Relaxed structures from a DFT study of F on O's site next to N on O's site in In2O3 (Ia-3)

They can include metastable forms, forms that only their symmetry keeps from distorting, and reference structures, such as a clean host or a free molecule. Many lattices were held, and may come from another functional. Learned potentials proposed many of the starting structures, and made any amorphous part.

A supercell with the defect (1 F, 64 In, 1 N and 94 O atoms, charge +1, net moment 1 μB), relaxed in HSE06:
160
Lattice="0 -10.157 -10.157 0 -10.157 10.157 -10.157 0 10.157" pbc="T T T"
In -2.201 -10.16 -7.624
In -0.008 -7.631 -7.257
O -0.963 -11.581 -6.417
O -1.429 -8.811 -6.054
In -2.543 -12.345 -5.077
In 0 -5.074 -5.07
O -3.659 -8.811 -4.111
O -1.422 -13.888 -4.002
O -4.097 -11.572 -3.727
O -1.341 -11.108 -3.695
O -0.974 -6.499 -3.74
In -2.25 -15.303 -2.566
In -2.88 -10.144 -2.546
In -2.195 -5.076 -2.536
In -5.074 -12.689 -2.198
In -0.002 -7.614 -2.202
O -3.655 -14.249 -1.388
O -6.422 -11.13 -1.422
O -1.345 -9.177 -1.432
F -0.941 -13.796 -1.281
O -4.109 -8.736 -1.346
O -0.967 -3.655 -1.34
O -1.426 -16.527 -0.973
O -3.662 -11.498 -0.967
O -1.415 -6.42 -0.973
In -7.61 -12.352 0
In -0.006 -10.169 -0.003
In -5.084 -10.146 -0.005
In -2.534 -7.962 -0.006
In -5.067 -5.08 0.002
In -2.538 -2.88 -0.002
In -2.651 -13.005 0.112
O -3.658 -16.584 0.967
O -1.442 -11.524 0.987
O -6.492 -8.817 0.968
O -3.647 -6.421 0.967
O -1.422 -1.337 0.967
O -0.981 -18.883 1.339
O -6.041 -11.58 1.344
O -0.959 -8.753 1.332
O -1.374 -14.276 1.377
O -4.155 -13.841 1.376
O -8.811 -11.125 1.42
O -3.726 -9.187 1.417
O -6.414 -6.05 1.423
O -1.336 -4.104 1.421
O -4.099 -3.656 1.351
In -0.002 -12.706 2.214
In -5.067 -7.618 2.187
In -7.269 -10.157 2.532
In -2.194 -10.156 2.544
In -2.875 -5.074 2.536
In -2.899 -15.254 2.555
In -5.095 -12.695 2.906
In -5.072 -2.535 2.882
O -4.114 -16.665 3.738
O -1.341 -16.199 3.65
O -6.428 -14.273 3.663
O -9.195 -13.808 3.748
O -0.978 -11.584 3.743
O -3.734 -11.134 3.653
O -8.807 -9.185 3.654
O -6.041 -8.736 3.723
O -4.104 -6.495 3.728
O -1.34 -6.046 3.664
O -6.413 -4.1 3.659
O -3.734 -0.971 3.657
O -3.661 -13.896 4.114
O -6.503 -11.496 4.111
O -1.418 -8.816 4.096
O -8.741 -6.417 4.112
O -3.635 -3.737 4.123
In -2.544 -17.427 5.082
In -5.083 -15.243 5.088
In -7.601 -13.045 5.073
In -2.54 -12.355 5.087
In -5.061 -10.153 5.063
In 0 -10.161 5.082
In -10.153 -10.131 5.063
In -7.603 -7.944 5.053
In -2.545 -7.288 5.053
In -5.085 -5.075 5.064
In -7.615 -2.878 5.086
O -3.646 -8.814 6.044
O -6.5 -6.412 6.042
O -6.51 -16.576 6.057
O -1.419 -13.891 6.055
O -8.68 -11.45 6.063
O -6.056 -13.815 6.428
O -4.113 -11.575 6.421
O -9.172 -8.714 6.407
O -0.986 -6.505 6.422
O -6.036 -3.656 6.426
O -6.423 -19.344 6.5
O -3.738 -16.206 6.503
O -8.816 -14.267 6.481
O -1.344 -11.123 6.508
O -6.393 -9.159 6.469
O -3.76 -6.063 6.482
O -8.807 -4.104 6.508
In -10.118 -12.657 7.164
In -5.082 -17.774 7.272
In 0.001 -12.692 7.279
In -5.078 -7.618 7.265
In -7.276 -15.229 7.629
In -2.885 -10.155 7.619
In -7.905 -10.086 7.578
In -7.27 -5.079 7.615
In -10.148 -17.772 7.958
In -5.082 -12.696 7.962
O -3.73 -14.26 8.738
O -6.464 -11.122 8.714
O -1.349 -9.157 8.738
O -8.805 -6.062 8.737
O -6.055 -16.656 8.813
O -8.834 -16.184 8.756
O -4.116 -8.736 8.81
O -6.043 -6.501 8.808
O -9.185 -1.415 8.818
N -9.297 -11.761 8.894
O -8.736 -18.961 9.183
O -6.482 -13.898 9.197
O -3.678 -11.497 9.187
O -8.719 -8.845 9.157
O -6.467 -3.737 9.186
In -10.155 -20.307 10.158
In -7.595 -17.441 10.152
In -7.624 -12.393 10.177
In -5.098 -10.16 10.154
In -2.55 -7.966 10.157
In -7.621 -7.281 10.156
In -10.153 -5.077 10.154
In -5.085 -5.099 10.158
In -10.146 -15.339 10.265
O -6.513 -8.823 11.126
O -8.725 -3.738 11.128
O -8.762 -13.943 11.154
O -9.154 -16.718 11.53
O -6.061 -11.591 11.489
O -9.187 -6.507 11.495
O -8.829 -11.149 11.62
O -3.746 -9.192 11.574
O -6.425 -6.061 11.578
In -10.154 -2.537 12.348
In -5.086 -7.63 12.354
In -7.943 -15.249 12.721
In -7.283 -10.168 12.702
In -7.965 -5.083 12.695
In -10.149 -7.627 13.034
O -8.815 -9.186 13.822
O -9.184 -13.819 13.903
O -6.054 -8.742 13.891
O -6.493 -11.504 14.267
O -8.737 -6.423 14.261
In -5.08 -10.155 15.235
In -7.617 -7.963 15.236
In -10.154 -5.092 15.235
O -8.736 -11.498 16.208
O -9.188 -8.731 16.579
In -7.962 -10.157 17.774
